Relaxed structures from a DFT study of these cases:
- (cyclopentadienyl)tris(dimethylamido)hafnium adsorbed on a full inhibitor layer of acetylacetone (enol) (bound by Hacac → C5H7O2* + ½ H2; 2.5 per nm²) on bare Ru(0001)
- the reaction [C5H6O2]H* + HfCp(NMe2)3 → [C5H6O2]Hf(C5H5)(NMe2)2* + HNMe2 (HfCp(NMe2)3 = (cyclopentadienyl)tris(dimethylamido)hafnium) at a full inhibitor layer of acetylacetone (enol) (bound by Hacac → C5H7O2* + ½ H2; 2.5 per nm²) on bare Ru(0001)
- the reaction HfCp(NMe2)3 → C11H22HfN3* + H* (by C-H scission; HfCp(NMe2)3 = (cyclopentadienyl)tris(dimethylamido)hafnium) at a full inhibitor layer of acetylacetone (enol) (bound by Hacac → C5H7O2* + ½ H2; 2.5 per nm²) on bare Ru(0001)
- the reaction HfCp(NMe2)3 → Hf(C5H5)(NMe2)2* + NMe2* (HfCp(NMe2)3 = (cyclopentadienyl)tris(dimethylamido)hafnium) at a full inhibitor layer of acetylacetone (enol) (bound by Hacac → C5H7O2* + ½ H2; 2.5 per nm²) on bare Ru(0001)
- (cyclopentadienyl)tris(dimethylamido)hafnium adsorbed on a full inhibitor layer of acetylacetone (enol) (bound by Hacac → C5H7O2* + ½ H2; 2.5 per nm²), less one molecule per cell, on bare Ru(0001)
- the reaction [C5H6O2]H* + HfCp(NMe2)3 → [C5H6O2]Hf(C5H5)(NMe2)2* + HNMe2 (HfCp(NMe2)3 = (cyclopentadienyl)tris(dimethylamido)hafnium) at a full inhibitor layer of acetylacetone (enol) (bound by Hacac → C5H7O2* + ½ H2; 2.5 per nm²), less one molecule per cell, on bare Ru(0001)
- the reaction HfCp(NMe2)3 → C11H22HfN3* + H* (by C-H scission; HfCp(NMe2)3 = (cyclopentadienyl)tris(dimethylamido)hafnium) at a full inhibitor layer of acetylacetone (enol) (bound by Hacac → C5H7O2* + ½ H2; 2.5 per nm²), less one molecule per cell, on bare Ru(0001)
- the reaction HfCp(NMe2)3 → Hf(C5H5)(NMe2)2* + NMe2* (HfCp(NMe2)3 = (cyclopentadienyl)tris(dimethylamido)hafnium) at a full inhibitor layer of acetylacetone (enol) (bound by Hacac → C5H7O2* + ½ H2; 2.5 per nm²), less one molecule per cell, on bare Ru(0001)

They can include metastable forms and reference structures, such as a clean host or a free molecule. Learned potentials proposed many of the starting structures, and made any amorphous part.

A slab (C31H51HfN3O8Ru100), relaxed in r2SCAN+rVV10 with the first 50 atoms held:
194
Lattice="13.485 0 0 -6.7425 11.6784 0 0 0 30" pbc="T T F"
Ru 0 1.557 6
Ru 2.697 1.557 6
Ru 5.394 1.557 6
Ru 8.091 1.557 6
Ru 10.788 1.557 6
Ru -1.349 3.893 6
Ru 1.348 3.893 6
Ru 4.045 3.893 6
Ru 6.742 3.893 6
Ru 9.439 3.893 6
Ru -2.697 6.229 6
Ru 0 6.229 6
Ru 2.697 6.229 6
Ru 5.394 6.229 6
Ru 8.091 6.229 6
Ru -4.046 8.564 6
Ru -1.349 8.564 6
Ru 1.348 8.564 6
Ru 4.045 8.564 6
Ru 6.742 8.564 6
Ru -5.394 10.9 6
Ru -2.697 10.9 6
Ru 0 10.9 6
Ru 2.697 10.9 6
Ru 5.394 10.9 6
Ru 1.348 0.779 8.126
Ru 4.045 0.779 8.126
Ru 6.742 0.779 8.126
Ru 9.439 0.779 8.126
Ru 12.136 0.779 8.126
Ru 0 3.114 8.126
Ru 2.697 3.114 8.126
Ru 5.394 3.114 8.126
Ru 8.091 3.114 8.126
Ru 10.788 3.114 8.126
Ru -1.349 5.45 8.126
Ru 1.348 5.45 8.126
Ru 4.045 5.45 8.126
Ru 6.742 5.45 8.126
Ru 9.439 5.45 8.126
Ru -2.697 7.786 8.126
Ru 0 7.786 8.126
Ru 2.697 7.786 8.126
Ru 5.394 7.786 8.126
Ru 8.091 7.786 8.126
Ru -4.046 10.121 8.126
Ru -1.349 10.121 8.126
Ru 1.348 10.121 8.126
Ru 4.045 10.121 8.126
Ru 6.742 10.121 8.126
Ru 5.393 1.56 10.244
Ru -1.342 3.895 10.249
Ru 1.355 3.895 10.242
Ru 4.042 3.894 10.238
Ru 2.709 6.223 10.243
Ru 5.396 6.228 10.239
Ru -1.352 8.567 10.248
Ru 1.352 8.573 10.246
Ru 0.013 10.912 10.238
Ru 2.715 10.904 10.225
Ru 2.689 1.546 10.253
Ru 0.001 1.551 10.255
Ru 8.103 1.553 10.257
Ru 10.788 1.552 10.253
Ru 6.748 3.898 10.255
Ru 9.44 3.899 10.255
Ru -2.708 6.229 10.251
Ru 0.009 6.221 10.256
Ru 8.091 6.241 10.26
Ru -4.052 8.554 10.259
Ru 4.043 8.557 10.275
Ru 6.742 8.566 10.285
Ru -5.403 10.902 10.261
Ru -2.704 10.905 10.252
Ru 5.384 10.903 10.257
Ru 1.334 0.793 12.338
Ru 4.031 0.824 12.314
Ru 6.705 0.782 12.285
Ru 12.145 0.769 12.286
Ru -0.006 3.107 12.271
Ru 2.696 3.117 12.262
Ru 5.401 3.115 12.256
Ru 8.089 3.116 12.315
Ru 10.84 3.107 12.277
Ru -1.329 5.434 12.271
Ru 6.747 5.428 12.278
Ru -2.654 7.776 12.298
Ru -0.014 7.794 12.252
Ru 2.668 7.806 12.304
Ru 5.371 7.77 12.332
Ru -4.029 10.118 12.29
Ru -1.344 10.125 12.257
Ru 1.315 10.103 12.315
Ru 4.065 10.13 12.292
Ru 6.684 10.141 12.311
Ru 4.095 5.373 12.446
Ru 9.476 5.425 12.351
Ru 1.303 5.455 12.364
Ru 8.063 7.818 12.427
Ru 9.498 0.807 12.455
O 6.804 0.647 14.379
C 9.405 1.756 14.439
C 4.786 5.811 14.445
C 2.288 6.222 14.438
O 2.53 7.536 14.395
O -2.781 7.718 14.414
C 8.188 9.001 14.442
C 1.09 11.475 14.43
O 1.495 0.95 14.477
C 3.876 1.012 14.489
O 8.296 2.645 14.503
H 11.039 3.21 14.546
C 3.438 5.34 14.522
C 9.777 5.53 14.52
C 0.959 5.728 14.534
C -3.871 6.946 14.466
O 5.022 7.213 14.54
H -3.381 9.07 14.539
O -4.129 9.777 14.456
C 0.841 10.075 14.453
H 6.69 10.607 14.471
H -2.751 11.599 14.524
C 9.16 0.354 14.557
H 7.503 2.012 14.569
H 6.845 5.09 14.594
H 4.084 7.596 14.6
C 8.326 7.593 14.578
H -0.189 9.812 14.702
H -2.71 5.239 14.844
H 0.197 6.46 14.798
H 3.265 4.347 14.922
H 1.58 9.425 14.909
C 2.593 1.391 15.01
H 4.707 1.496 14.994
H 0.813 4.743 14.962
H 8.982 4.951 14.981
H 7.504 7.047 15.02
H 3.184 11.399 14.987
C 10.617 2.347 15.086
H 5.609 3.961 15.129
C 5.874 5.021 15.11
C 7.033 9.727 15.052
H 11.405 1.6 15.151
H 6.196 9.053 15.208
H 0.392 1.713 15.307
H 3.982 9.592 15.855
H 7.36 10.151 16.01
O 0.129 2.33 16.063
C 2.483 2.263 16.14
H 10.369 2.705 16.094
H 6.023 5.375 16.138
H -0.843 8.103 16.093
H 5.968 0.103 16.547
H 3.388 2.576 16.642
C 1.275 2.697 16.619
H 11.302 0.061 16.762
H 2.946 8.494 16.769
H -1.417 9.605 16.823
C 3.684 9.29 16.876
H 8.226 1.461 16.984
C -0.981 8.631 17.047
H 1.067 6.926 17.077
H 4.585 8.868 17.353
C 6.395 0.312 17.516
H 0.559 4.501 17.466
H -1.723 8.05 17.619
N 3.156 10.41 17.625
C 7.586 1.038 17.745
C 4.16 11.444 17.744
C 1.117 3.613 17.776
N 0.263 8.759 17.774
C 0.812 7.434 18.021
H 10.5 0.661 18.223
H 2.08 3.917 18.18
H 5.023 11.104 18.339
Hf 1.322 10.335 18.54
H 0.531 3.124 18.558
H 0.087 6.797 18.552
H 1.716 7.487 18.632
C -0.867 11.597 18.775
H -1.763 11.014 18.935
C 7.811 1.082 19.141
H 8.644 1.554 19.641
C 6.748 0.394 19.779
H 3.981 9.763 20.159
N 1.908 9.528 20.324
H 6.639 0.246 20.843
H -0.093 9.118 20.823
C 3.236 9.436 20.885
H 3.477 8.401 21.175
C 0.907 9.076 21.265
H 1.084 8.032 21.569
H 3.347 10.053 21.791
H 0.893 9.682 22.186

A slab (C31H51HfN3O8Ru100), relaxed in r2SCAN+rVV10 with the first 50 atoms held:
194
Lattice="13.485 0 0 -6.7425 11.6784 0 0 0 30" pbc="T T F"
Ru 0 1.557 6
Ru 2.697 1.557 6
Ru 5.394 1.557 6
Ru 8.091 1.557 6
Ru 10.788 1.557 6
Ru -1.349 3.893 6
Ru 1.348 3.893 6
Ru 4.045 3.893 6
Ru 6.742 3.893 6
Ru 9.439 3.893 6
Ru -2.697 6.229 6
Ru 0 6.229 6
Ru 2.697 6.229 6
Ru 5.394 6.229 6
Ru 8.091 6.229 6
Ru -4.046 8.564 6
Ru -1.349 8.564 6
Ru 1.348 8.564 6
Ru 4.045 8.564 6
Ru 6.742 8.564 6
Ru -5.394 10.9 6
Ru -2.697 10.9 6
Ru 0 10.9 6
Ru 2.697 10.9 6
Ru 5.394 10.9 6
Ru 1.348 0.779 8.126
Ru 4.045 0.779 8.126
Ru 6.742 0.779 8.126
Ru 9.439 0.779 8.126
Ru 12.136 0.779 8.126
Ru 0 3.114 8.126
Ru 2.697 3.114 8.126
Ru 5.394 3.114 8.126
Ru 8.091 3.114 8.126
Ru 10.788 3.114 8.126
Ru -1.349 5.45 8.126
Ru 1.348 5.45 8.126
Ru 4.045 5.45 8.126
Ru 6.742 5.45 8.126
Ru 9.439 5.45 8.126
Ru -2.697 7.786 8.126
Ru 0 7.786 8.126
Ru 2.697 7.786 8.126
Ru 5.394 7.786 8.126
Ru 8.091 7.786 8.126
Ru -4.046 10.121 8.126
Ru -1.349 10.121 8.126
Ru 1.348 10.121 8.126
Ru 4.045 10.121 8.126
Ru 6.742 10.121 8.126
Ru 0 1.554 10.248
Ru 2.683 1.556 10.238
Ru 5.4 1.56 10.239
Ru 1.358 3.895 10.247
Ru 2.709 6.219 10.247
Ru 5.397 6.226 10.24
Ru 1.351 8.571 10.245
Ru -2.698 10.889 10.241
Ru 0.011 10.91 10.238
Ru 2.715 10.906 10.225
Ru 8.101 1.553 10.259
Ru 10.787 1.551 10.252
Ru -1.341 3.894 10.252
Ru 4.033 3.897 10.251
Ru 6.749 3.897 10.256
Ru 9.442 3.899 10.258
Ru -2.707 6.228 10.253
Ru 0.011 6.218 10.261
Ru 8.093 6.24 10.261
Ru -4.051 8.553 10.256
Ru -1.348 8.567 10.252
Ru 4.043 8.557 10.27
Ru 6.743 8.564 10.279
Ru -5.403 10.902 10.258
Ru 5.382 10.902 10.251
Ru 1.31 0.781 12.326
Ru 4.04 0.789 12.274
Ru 6.707 0.78 12.288
Ru 12.144 0.768 12.28
Ru 2.729 3.042 12.334
Ru -0.006 3.104 12.273
Ru 5.415 3.122 12.25
Ru 8.089 3.119 12.315
Ru 10.846 3.105 12.28
Ru -1.327 5.435 12.273
Ru 6.749 5.429 12.279
Ru -2.653 7.784 12.303
Ru -0.007 7.784 12.256
Ru 2.672 7.808 12.3
Ru 5.372 7.774 12.323
Ru -4.029 10.119 12.284
Ru -1.349 10.132 12.261
Ru 1.313 10.106 12.306
Ru 4.064 10.132 12.286
Ru 6.681 10.138 12.306
Ru 9.479 5.43 12.353
Ru 1.31 5.456 12.366
Ru 8.065 7.816 12.418
Ru 9.491 0.809 12.459
Ru 4.097 5.386 12.453
H 4.013 0.842 14.13
C 3.567 1.92 14.176
O 6.782 0.659 14.398
C 9.392 1.774 14.443
C 4.825 5.871 14.444
O 2.563 7.586 14.401
O -2.783 7.753 14.421
C 8.172 9.026 14.437
O -4.159 9.813 14.439
C 0.856 10.089 14.438
H 6.623 10.589 14.431
C 1.073 11.495 14.442
O 1.432 0.937 14.453
O 8.28 2.658 14.499
H 11.028 3.228 14.5
C 3.482 5.4 14.535
C 9.778 5.561 14.521
C 1.004 5.767 14.546
C 2.328 6.272 14.453
C -3.869 6.979 14.468
O 5.047 7.276 14.516
H -3.4 9.125 14.54
C 9.145 0.376 14.566
H 7.489 2.02 14.565
H 6.887 5.148 14.573
H 4.102 7.649 14.584
C 8.322 7.62 14.574
H 4.31 2.504 14.722
H -0.159 9.789 14.698
H -2.709 5.272 14.846
H 0.238 6.493 14.816
C 2.326 1.77 14.897
H 3.31 4.411 14.934
H 1.622 9.46 14.876
H 0.879 4.783 14.989
H 8.984 4.985 14.987
H 7.505 7.072 15.019
C 7.009 9.745 15.042
H 3.172 11.418 14.988
C 10.605 2.382 15.07
C 5.928 5.106 15.114
H 11.392 1.64 15.173
H 5.67 4.049 15.192
H 6.192 9.058 15.242
H 0.306 1.072 15.541
H -1.911 10.373 15.455
H 7.346 10.219 15.972
C 2.073 2.448 16.131
H 10.356 2.785 16.061
H 6.101 5.5 16.124
O -0.045 1.45 16.408
H 5.872 1.754 16.437
H -0.623 8.352 16.354
H 2.836 3.091 16.547
H 3.325 9.545 16.47
C -2.041 10.638 16.518
H 4.541 0.036 16.552
C 0.909 2.274 16.829
H 10.957 0.024 16.938
H -2.966 10.143 16.853
H 8.388 2.331 17.095
C -0.846 8.774 17.346
H 1.892 8.953 17.308
N -0.913 10.228 17.321
C 6.267 1.783 17.441
C 2.781 9.576 17.429
H -1.811 8.346 17.661
C 7.604 2.072 17.789
N 2.44 10.936 17.804
C 10.389 0.051 17.88
H -0.304 3.582 17.968
H -0.086 8.428 18.05
H 10.171 1.095 18.105
C 0.589 2.965 18.103
H 3.43 9.1 18.181
H 1.412 3.596 18.431
Hf 0.498 11.29 18.377
C 5.562 1.47 18.631
H 4.523 1.179 18.694
H 4.327 11.35 18.66
H 0.355 2.232 18.879
C 7.732 1.933 19.192
C 6.467 1.566 19.714
H 8.636 2.069 19.768
H -1.587 9.969 20.071
N 0.505 10.146 20.071
H 2.572 10.146 20.414
C -0.733 9.785 20.728
H 6.24 1.376 20.752
C 1.643 9.888 20.926
H -0.746 8.719 21
H 1.695 8.826 21.212
H -0.891 10.355 21.659
H 1.598 10.466 21.863

A slab (C20H28O8Ru100), relaxed in r2SCAN+rVV10 with the first 50 atoms held:
156
Lattice="13.485 0 0 -6.7425 11.6784 0 0 0 27.5" pbc="T T F"
Ru 0 1.557 6
Ru 2.697 1.557 6
Ru 5.394 1.557 6
Ru 8.091 1.557 6
Ru 10.788 1.557 6
Ru -1.349 3.893 6
Ru 1.348 3.893 6
Ru 4.045 3.893 6
Ru 6.742 3.893 6
Ru 9.439 3.893 6
Ru -2.697 6.229 6
Ru 0 6.229 6
Ru 2.697 6.229 6
Ru 5.394 6.229 6
Ru 8.091 6.229 6
Ru -4.046 8.564 6
Ru -1.349 8.564 6
Ru 1.348 8.564 6
Ru 4.045 8.564 6
Ru 6.742 8.564 6
Ru -5.394 10.9 6
Ru -2.697 10.9 6
Ru 0 10.9 6
Ru 2.697 10.9 6
Ru 5.394 10.9 6
Ru 1.348 0.779 8.126
Ru 4.045 0.779 8.126
Ru 6.742 0.779 8.126
Ru 9.439 0.779 8.126
Ru 12.136 0.779 8.126
Ru 0 3.114 8.126
Ru 2.697 3.114 8.126
Ru 5.394 3.114 8.126
Ru 8.091 3.114 8.126
Ru 10.788 3.114 8.126
Ru -1.349 5.45 8.126
Ru 1.348 5.45 8.126
Ru 4.045 5.45 8.126
Ru 6.742 5.45 8.126
Ru 9.439 5.45 8.126
Ru -2.697 7.786 8.126
Ru 0 7.786 8.126
Ru 2.697 7.786 8.126
Ru 5.394 7.786 8.126
Ru 8.091 7.786 8.126
Ru -4.046 10.121 8.126
Ru -1.349 10.121 8.126
Ru 1.348 10.121 8.126
Ru 4.045 10.121 8.126
Ru 6.742 10.121 8.126
Ru -0.001 1.554 10.249
Ru 2.683 1.557 10.238
Ru 5.398 1.562 10.237
Ru 1.358 3.895 10.247
Ru -2.707 6.226 10.25
Ru 2.709 6.22 10.247
Ru 5.397 6.226 10.239
Ru -1.348 8.566 10.249
Ru 1.352 8.573 10.246
Ru -2.7 10.889 10.242
Ru 0.014 10.91 10.237
Ru 2.713 10.904 10.225
Ru 10.785 1.549 10.255
Ru 8.103 1.552 10.261
Ru -1.342 3.892 10.253
Ru 4.032 3.899 10.252
Ru 6.75 3.897 10.257
Ru 9.441 3.897 10.259
Ru 0.011 6.215 10.259
Ru 8.094 6.241 10.262
Ru -4.052 8.553 10.257
Ru 4.043 8.558 10.269
Ru 6.746 8.564 10.278
Ru -5.4 10.9 10.258
Ru 5.382 10.902 10.252
Ru 5.412 3.123 12.25
Ru 1.31 0.781 12.324
Ru 4.036 0.791 12.272
Ru 6.7 0.782 12.283
Ru 12.142 0.77 12.283
Ru 2.728 3.045 12.335
Ru -0.008 3.103 12.275
Ru 8.088 3.113 12.32
Ru 10.844 3.102 12.282
Ru -1.327 5.432 12.272
Ru 6.751 5.43 12.279
Ru -2.649 7.776 12.298
Ru -0.007 7.779 12.252
Ru 2.676 7.815 12.3
Ru 5.378 7.777 12.321
Ru -4.024 10.118 12.29
Ru -1.348 10.131 12.257
Ru 1.301 10.104 12.317
Ru 4.065 10.135 12.287
Ru 6.682 10.14 12.305
Ru 9.479 5.426 12.352
Ru 1.311 5.46 12.363
Ru 8.073 7.818 12.418
Ru 9.486 0.807 12.47
Ru 4.097 5.392 12.452
H 3.992 0.846 14.137
C 3.567 1.929 14.176
O 6.72 0.659 14.39
O 1.43 0.949 14.447
C 4.835 5.886 14.437
O 2.582 7.615 14.404
O -2.745 7.727 14.416
C 0.726 10.071 14.445
H 6.684 10.589 14.427
C 0.989 11.471 14.444
C 9.345 1.725 14.462
O 8.249 2.631 14.502
C 3.491 5.422 14.534
C 9.793 5.544 14.519
C 1.014 5.803 14.54
C 2.342 6.302 14.454
C -3.838 6.963 14.467
O 5.064 7.291 14.51
C 8.231 9.028 14.457
H -3.342 9.109 14.541
O -4.094 9.806 14.46
C 9.072 0.327 14.568
H 7.446 2.01 14.569
H 11.002 3.138 14.581
H 6.898 5.161 14.568
C 8.361 7.62 14.576
H 4.12 7.668 14.582
H 4.314 2.502 14.729
H -0.31 9.812 14.681
H -2.696 5.238 14.836
H 0.253 6.534 14.807
C 2.312 1.803 14.879
H 3.314 4.434 14.931
H 1.46 9.41 14.897
H 0.884 4.821 14.987
H 8.995 4.973 14.985
H 7.537 7.08 15.017
C 7.067 9.751 15.049
H 3.088 11.357 14.996
C 10.547 2.301 15.135
C 5.937 5.119 15.107
H 11.316 1.541 15.249
H 5.678 4.063 15.182
H 6.249 9.065 15.248
H 0.277 1.122 15.506
H 7.397 10.235 15.975
C 2.035 2.516 16.086
H 10.268 2.69 16.122
H 6.111 5.518 16.115
O -0.086 1.525 16.356
H 2.789 3.169 16.5
C 0.86 2.359 16.769
H -0.38 3.683 17.86
C 0.52 3.084 18.019
H 1.331 3.736 18.335
H 0.294 2.371 18.814

A slab (C31H51HfN3O8Ru100), relaxed in r2SCAN+rVV10 with the first 50 atoms held:
194
Lattice="13.485 0 0 -6.7425 11.6784 0 0 0 30" pbc="T T F"
Ru 0 1.557 6
Ru 2.697 1.557 6
Ru 5.394 1.557 6
Ru 8.091 1.557 6
Ru 10.788 1.557 6
Ru -1.349 3.893 6
Ru 1.348 3.893 6
Ru 4.045 3.893 6
Ru 6.742 3.893 6
Ru 9.439 3.893 6
Ru -2.697 6.229 6
Ru 0 6.229 6
Ru 2.697 6.229 6
Ru 5.394 6.229 6
Ru 8.091 6.229 6
Ru -4.046 8.564 6
Ru -1.349 8.564 6
Ru 1.348 8.564 6
Ru 4.045 8.564 6
Ru 6.742 8.564 6
Ru -5.394 10.9 6
Ru -2.697 10.9 6
Ru 0 10.9 6
Ru 2.697 10.9 6
Ru 5.394 10.9 6
Ru 1.348 0.779 8.126
Ru 4.045 0.779 8.126
Ru 6.742 0.779 8.126
Ru 9.439 0.779 8.126
Ru 12.136 0.779 8.126
Ru 0 3.114 8.126
Ru 2.697 3.114 8.126
Ru 5.394 3.114 8.126
Ru 8.091 3.114 8.126
Ru 10.788 3.114 8.126
Ru -1.349 5.45 8.126
Ru 1.348 5.45 8.126
Ru 4.045 5.45 8.126
Ru 6.742 5.45 8.126
Ru 9.439 5.45 8.126
Ru -2.697 7.786 8.126
Ru 0 7.786 8.126
Ru 2.697 7.786 8.126
Ru 5.394 7.786 8.126
Ru 8.091 7.786 8.126
Ru -4.046 10.121 8.126
Ru -1.349 10.121 8.126
Ru 1.348 10.121 8.126
Ru 4.045 10.121 8.126
Ru 6.742 10.121 8.126
Ru 5.393 1.561 10.249
Ru 1.353 3.893 10.239
Ru 4.042 3.895 10.245
Ru 6.743 3.893 10.243
Ru 9.446 3.892 10.246
Ru 2.711 6.223 10.243
Ru 5.391 6.224 10.235
Ru -4.056 8.547 10.244
Ru 1.349 8.574 10.245
Ru -2.699 10.899 10.21
Ru 0.008 10.913 10.244
Ru 2.703 10.915 10.222
Ru 5.384 10.896 10.24
Ru -0.003 1.549 10.263
Ru 2.691 1.552 10.253
Ru 8.1 1.552 10.259
Ru 10.784 1.562 10.258
Ru -1.347 3.899 10.255
Ru -2.693 6.229 10.26
Ru 0.005 6.223 10.256
Ru 8.102 6.22 10.266
Ru -1.349 8.566 10.255
Ru 4.047 8.567 10.277
Ru 6.736 8.577 10.291
Ru -5.414 10.898 10.258
Ru 1.353 0.802 12.339
Ru 4.038 0.786 12.343
Ru 6.712 0.779 12.298
Ru 12.164 0.767 12.305
Ru -0.006 3.112 12.277
Ru 2.706 3.109 12.266
Ru 5.379 3.102 12.261
Ru 8.077 3.12 12.305
Ru 10.844 3.121 12.288
Ru -1.335 5.426 12.284
Ru 6.749 5.436 12.266
Ru 5.396 7.75 12.348
Ru -2.684 7.788 12.322
Ru -0.014 7.794 12.258
Ru 2.668 7.797 12.303
Ru 8.085 7.766 12.285
Ru -4.024 10.119 12.262
Ru -1.36 10.131 12.261
Ru 1.332 10.102 12.317
Ru 4.028 10.132 12.298
Ru 4.093 5.373 12.445
Ru 1.301 5.453 12.351
Ru 9.461 5.467 12.355
Ru 6.762 10.115 12.439
Ru 9.497 0.831 12.457
H 5.335 9.384 13.29
C -2.957 11.158 14.082
H -3.694 10.305 14.194
H 12.078 0.172 14.423
O 6.818 0.648 14.418
O 1.897 0.931 14.392
C 9.365 1.895 14.442
C 4.833 5.778 14.448
C 2.348 6.233 14.449
O 2.6 7.541 14.395
O 8.202 2.709 14.479
H 6.884 5.054 14.545
C 3.48 5.334 14.532
C 1.016 5.751 14.525
C 9.205 6 14.463
H 8.398 6.757 14.47
O 5.113 7.164 14.549
O -2.695 7.757 14.484
C 1.002 10.123 14.482
C 1.151 11.538 14.46
C 9.193 0.483 14.577
C 3.202 0.723 14.572
H 7.443 2.027 14.554
H 10.663 3.605 14.649
H 4.2 7.585 14.608
C 7.161 9.877 14.625
H -2.023 10.873 14.578
H -5.452 10.524 14.711
H 0.275 6.505 14.766
H 7.428 8.827 14.784
H 0.023 9.771 14.796
H 3.29 4.333 14.898
H 1.817 9.542 14.895
H 0.858 4.779 14.982
H 8.893 5.121 15.027
C -3.079 6.613 14.972
H 3.246 11.563 15.003
H 11.416 2.075 15.106
C 10.484 2.628 15.12
H 5.648 3.9 15.055
C 5.921 4.958 15.066
C 5.782 11.643 15.442
H 1.609 2.108 15.47
H -1.557 8.158 15.473
N 6.152 10.268 15.539
H -0.12 0.66 15.555
C 3.876 1.518 15.572
H 4.926 1.321 15.741
H 6.096 5.282 16.1
C -2.334 6.059 16.054
H 11.754 0.219 16.179
O 1.914 2.689 16.224
H 10.19 2.825 16.161
H 3.296 8.808 16.182
O -0.962 7.963 16.267
H -4.313 8.368 16.32
C 3.224 2.412 16.364
H -2.626 5.102 16.458
C -1.317 6.751 16.664
H -4.838 9.909 16.989
H 8.145 6.272 17.2
C -4.699 8.846 17.226
C 3.7 8.801 17.182
H 3.725 4.246 17.318
H 4.595 6.774 17.328
H 4.926 2.95 17.541
C 3.862 3.171 17.471
H 0.529 6.17 17.502
Hf 6.065 9.6 17.529
N 7.539 8.233 17.674
C -0.521 6.233 17.803
C 4.371 7.722 17.796
H 3.182 10.828 17.942
C 7.741 6.854 18.041
H -3.922 8.786 18.003
H -0.863 5.25 18.117
C 3.646 9.867 18.113
H 11.787 0.711 18.261
H -0.195 1.633 18.38
H 3.38 2.922 18.421
H 6.804 6.394 18.355
H -0.571 6.931 18.641
N 6.774 11.217 18.577
C 12.753 0.754 18.77
H 8.462 6.762 18.869
H 1.922 0.406 18.972
C 4.726 8.119 19.112
C 4.272 9.44 19.31
H -4.937 10.348 19.308
C -5.485 11.288 19.345
H 12.551 0.938 19.837
H 5.271 7.526 19.832
H 4.408 10.033 20.201
H -5.691 11.509 20.404
